Crystal record: MgAgInSe2S (P1)

This crystal was built from MgAgInSe3 (Cm; itself a constructed crystal) by replacing 33.3% of the Se by S in an ordered pattern, then rearranging the S and Se atoms into a pattern of space group P1.

HSE06: hybrid DFT (VASP), gave the structure
r2SCAN: meta-GGA DFT (VASP), relaxed for itself
MACE-MPA-0: machine-learned potential, relaxed for itself

Computing times, on virtual CPUs of a shared AMD EPYC server
Method | k-points | One run
HSE06 (VASP) | 2×2×2 | 5.8 min on 8 CPUs
r2SCAN (VASP) | 5×5×4 | 3.9 min on 8 CPUs
MGGAC (VASP) | 5×5×4 | 4.2 min on 6 CPUs
HSE12s (VASP) | 3×3×2 | 5.6 min on 16 CPUs
MACE-MPA-0 | n/a | under 1 s on 1 CPU
One run is the wall time to compute the 12-atom cell from scratch, at fixed geometry with those k-points, plus any analysis of its bands, orbitals and charges, which differs between methods. Semilocal runs correct the energies, forces and stresses of HSE06 (VASP) for a coarse k-mesh, and a single run's time leaves them out.

The formation energy's elemental references include the S8 molecule. The HSE06 k-mesh is coarse, which can put its gap about 0.05 eV off.

The crystal is triclinic (P1). Its primitive cell in fractional coordinates:
a, b, c = 7.282, 7.283, 7.307 Å; α, β, γ = 99.89°, 80.23°, 60.25°
Mg 0.3358 0.3521 0.009
Mg 0.8486 0.8306 0.4932
Se 0.5425 0.8017 0.3721
Se 0.048 0.3038 0.8707
Se 0.8743 0.1271 0.3754
Se 0.6981 0.9655 0.8666
S 0.3845 0.6146 0.8819
S 0.1964 0.4652 0.3666
Ag 0.0166 0.9836 0.9895
Ag 0.4782 0.5062 0.5116
In 0.654 0.6741 0.9895
In 0.159 0.1834 0.488

At 0 K, MACE-MPA-0 finds no imaginary vibration at the zone centre.

Property | Method and value
Band gap (eV) | HSE06 gives 1.49, r2SCAN gives 0.88
Formation energy (eV/atom) | HSE06 gives −0.844, r2SCAN gives −0.863, MACE-MPA-0 gives −0.714
Volume per atom (Å³) | HSE06 gives 26.37, r2SCAN gives 26.20, MACE-MPA-0 gives 27.15
Bulk modulus (GPa) | MACE-MPA-0 gives 44

In HSE06 the gap is nearly direct in this ordered cell; the valence edge is mainly Se p, Ag d and S p. PBEsol in the program VASP disagrees on the band gap, giving 0.38 eV. Local-orbital PBEsol in the program SIESTA disagrees on the band gap, giving 0.45 eV.